Relaxed structures: InSb/In0.9375Al0.0625Sb on In0.9375Al0.0625Sb(001)

Each layer is strained to the substrate's lattice, and an alloy is one quasirandom cell.

Bulk InSb, strained in its (001) plane (InSb), relaxed in r2SCAN+rVV10:
{"group": "I-4m2", "cell": {"a": 4.599, "c": 6.549}, "sites": [["In", "2a", 0, 0, 0], ["Sb", "2d", 0, 0.5, 0.75]]}

A superlattice of the two layers (1 Al, 47 In and 48 Sb atoms), relaxed in r2SCAN:
96
Lattice="9.198 0 0 0 9.198 0 0 0 39.1431" pbc="T T T"
In 0.004 0.003 0.827
In 4.595 0.003 0.827
In 0.004 4.596 0.827
In 4.595 4.596 0.827
Sb 2.3 0.002 2.466
Sb 6.899 0.003 2.458
Sb 2.299 4.597 2.466
Sb 6.898 4.596 2.458
In 2.3 2.3 4.101
In 6.899 2.3 4.097
In 2.3 6.899 4.099
In 6.898 6.898 4.092
Sb 4.6 2.3 5.734
Sb 9.197 2.3 5.734
Sb 4.601 6.899 5.731
Sb 9.196 6.899 5.731
In -0.001 0 7.368
In 4.6 0 7.368
In -0.001 4.599 7.368
In 4.6 4.599 7.368
Sb 2.3 0 9.003
Sb 6.899 0 9.004
Sb 2.299 4.599 9.003
Sb 6.898 4.599 9.004
In 2.299 2.299 10.638
In 6.899 2.3 10.639
In 2.3 6.899 10.638
In 6.899 6.899 10.638
Sb 0 2.3 12.274
Sb 4.599 2.3 12.274
Sb 0 6.899 12.273
Sb 4.599 6.899 12.273
In -0.001 -0.001 13.909
In 4.6 0 13.909
In -0.001 4.6 13.909
In 4.6 4.6 13.909
Sb 2.3 0 15.543
Sb 6.899 0 15.545
Sb 2.299 4.599 15.543
Sb 6.899 4.599 15.545
In 2.3 2.3 17.177
In 6.899 2.3 17.18
In 2.3 6.899 17.176
In 6.899 6.899 17.181
Sb 0.001 2.3 18.811
Sb 4.598 2.3 18.811
Sb 0.003 6.899 18.815
Sb 4.596 6.899 18.815
In 0.002 0.003 20.449
In 4.597 0.003 20.449
In 0.002 4.596 20.449
In 4.597 4.596 20.449
Sb 2.3 0.011 22.091
Sb 6.899 0.004 22.078
Sb 2.3 4.588 22.091
Sb 6.899 4.595 22.078
In 2.299 2.299 23.75
In 6.899 2.299 23.718
In 2.299 6.898 23.707
In 6.898 6.898 23.702
Sb 4.601 6.898 25.334
Sb 9.196 6.898 25.334
Sb 4.617 2.299 25.374
Sb 9.18 2.299 25.374
In 4.622 4.616 26.988
In 9.175 4.616 26.988
In 4.622 9.181 26.988
In 9.175 9.181 26.988
Sb 2.299 4.6 28.584
Sb 2.3 9.197 28.584
Sb 6.898 4.688 28.667
Sb 6.899 9.109 28.667
In 2.3 2.299 30.209
In 6.899 2.299 30.205
In 2.299 6.898 30.211
Al 6.899 6.898 30.207
Sb 4.688 6.899 31.749
Sb 9.109 6.899 31.749
Sb 4.6 2.3 31.833
Sb 9.197 2.3 31.833
In 4.616 4.623 33.428
In 9.181 4.623 33.428
In 4.616 9.174 33.428
In 9.181 9.174 33.428
Sb 2.3 4.619 35.043
Sb 2.3 9.178 35.043
Sb 6.899 4.603 35.083
Sb 6.899 9.194 35.083
In 2.3 2.3 36.665
In 6.899 2.299 36.708
In 2.3 6.899 36.702
In 6.899 6.899 36.716
Sb 0.012 2.299 38.325
Sb 4.588 2.3 38.325
Sb 0.004 6.899 38.342
Sb 4.595 6.899 38.342
